Relaxed structures: Ge0.9375Sn0.0625/MgS0.125Se0.875 on In0.3125Ga0.6875As(110)

Each layer is strained to the substrate's lattice, and an alloy is one quasirandom cell.

Bulk MgS0.125Se0.875, strained in its (110) plane (16 Mg, 2 S and 14 Se atoms), relaxed in r2SCAN+rVV10:
32
Lattice="8.184 0 0 0 11.574 0 0 0 8.4956" pbc="T T T"
Mg 4.088 0.05 1.07
Mg 0.007 0.111 1.129
Se 2.04 4.285 1.082
Se 6.144 4.286 1.072
Mg 0.002 5.794 1.072
Mg 4.09 5.788 1.07
Se 2.03 10.135 1.068
Se 6.156 10.134 1.059
Se 4.075 1.445 3.208
S 0.015 1.454 3.2
Mg 6.194 2.851 3.189
Se 0.005 7.184 3.206
Se 4.088 7.19 3.199
Mg 2.045 8.692 3.173
Mg 6.14 8.69 3.176
Mg 1.987 2.913 3.257
Mg 4.092 0.01 5.319
Mg 0 0.094 5.251
S 2.039 4.309 5.293
Se 6.144 4.302 5.293
Mg 0.058 5.743 5.321
Mg 4.033 5.738 5.305
Se 2.024 10.122 5.289
Se 6.161 10.12 5.295
Se 0.024 1.446 7.425
Se 4.068 1.446 7.424
Mg 6.139 2.904 7.422
Mg 2.045 2.994 7.365
Se 0.013 7.189 7.429
Se 4.079 7.193 7.422
Mg 2.04 8.729 7.427
Mg 6.144 8.694 7.42

A superlattice of the two layers (60 Ge, 32 Mg, 4 S, 28 Se and 4 Sn atoms), relaxed in r2SCAN:
128
Lattice="8.184 0 0 0 11.574 0 0 0 33.059" pbc="T T T"
Ge 2.046 4.455 0.891
Ge 6.143 10.244 0.876
Ge 6.143 4.471 0.953
Ge 2.046 10.233 0.954
Ge 0.02 5.84 1.123
Ge 0.005 0.047 1.169
Ge 4.091 0.037 1.165
Ge 4.077 5.827 1.151
Ge 0.021 7.478 2.946
Ge 6.14 8.844 2.898
Ge 0.02 1.736 2.99
Ge 4.076 1.735 2.956
Ge 6.13 3.124 3.008
Ge 2.058 3.152 2.96
Ge 4.079 7.477 2.985
Ge 2.052 8.928 3.036
Ge 8.182 5.923 4.87
Ge 0.09 0.298 4.999
Ge 4.012 0.336 4.969
Ge 6.122 4.547 5.009
Ge 2.064 4.552 4.99
Ge 4.095 6.011 4.994
Ge 2.073 10.406 5.02
Sn 6.122 10.388 4.993
Ge 0.018 1.71 7.02
Ge 4.078 1.716 7.012
Ge 2.047 3.146 7.036
Ge 6.141 3.122 7.031
Sn 0.013 7.454 6.987
Ge 4.072 7.459 7.022
Ge 2.131 8.989 7.031
Ge 6.045 8.907 7.115
Ge 0.003 0.229 9.012
Ge 4.091 0.25 9.017
Ge 2.059 4.559 9.048
Ge 6.124 4.558 9.049
Ge 4.074 5.994 9.013
Ge 2.063 10.393 9.05
Ge 0.014 5.921 9.082
Ge 6.122 10.382 9.061
Ge 0.017 1.708 11.003
Ge 4.076 1.709 10.99
Ge 2.062 3.123 11.033
Ge 6.121 3.1 11.042
Ge 0.014 7.443 10.999
Ge 4.081 7.452 10.998
Ge 6.14 8.829 10.979
Ge 2.049 8.902 11.036
Ge 0.092 0.316 13.025
Ge 4.009 0.336 12.996
Ge 2.057 4.609 13.024
Ge 6.124 4.602 13.014
Ge 8.18 5.981 12.964
Ge 4.094 6.055 13.034
Ge 2.064 10.421 13.015
Sn 6.13 10.408 13.066
Ge 6.14 2.947 14.855
Ge 2.045 2.984 14.905
Ge 2.108 8.82 14.895
Ge 0.019 1.591 15.119
Ge 4.074 1.593 15.095
Ge 6.061 8.729 15.051
Sn 0.031 7.276 15.226
Ge 4.05 7.342 15.152
Se 6.109 4.087 17.129
Se 2.049 10.007 17.135
Mg 4.09 11.546 17.147
Mg 0.004 0.003 17.215
Se 2.071 4.069 17.21
Mg 4.07 5.664 17.152
Se 6.133 9.995 17.233
Mg 0.013 5.545 17.33
Mg 2.051 8.479 19.233
S 0.008 1.241 19.349
Mg 6.186 2.622 19.269
Se 4.079 6.967 19.342
Mg 6.13 8.449 19.306
Se 4.078 1.227 19.367
Mg 1.992 2.664 19.385
Se 0.012 6.982 19.417
S 2.036 4.08 21.401
Se 6.145 4.084 21.366
Mg 4.027 5.507 21.427
Se 2.026 9.897 21.359
Se 6.153 9.9 21.397
Mg 4.09 11.357 21.444
Mg 8.181 11.426 21.364
Mg 0.061 5.515 21.482
Se 0.014 1.215 23.523
Se 4.075 1.225 23.535
Mg 2.041 2.74 23.453
Mg 6.141 2.689 23.496
Se 4.08 6.975 23.524
Mg 2.038 8.497 23.497
Mg 6.141 8.476 23.51
Se 0.007 6.98 23.555
Se 2.039 4.069 25.633
Se 6.143 4.078 25.628
Se 2.031 9.911 25.621
Se 6.153 9.918 25.621
Mg 0.004 5.574 25.667
Mg 4.085 5.567 25.656
Mg 4.084 11.395 25.661
Mg 0.009 11.451 25.71
Mg 6.196 2.632 27.724
Mg 2.048 8.477 27.719
Mg 6.136 8.458 27.707
S 0.015 1.237 27.764
Se 4.076 1.234 27.784
Mg 1.987 2.689 27.781
Se 0.009 6.972 27.788
Se 4.083 6.967 27.785
S 2.037 4.085 29.792
Se 6.147 4.078 29.81
Se 2.029 9.922 29.805
Se 6.156 9.928 29.767
Mg 0.001 11.442 29.805
Mg 0.06 5.509 29.878
Mg 4.032 5.495 29.878
Mg 4.093 11.377 29.892
Mg 2.044 2.842 31.907
Mg 6.144 8.584 31.929
Se 0.014 1.27 31.995
Se 4.082 1.276 32.016
Mg 6.144 2.801 32.016
Se 0.007 7.034 31.962
Se 4.087 7.033 31.98
Mg 2.042 8.597 31.985
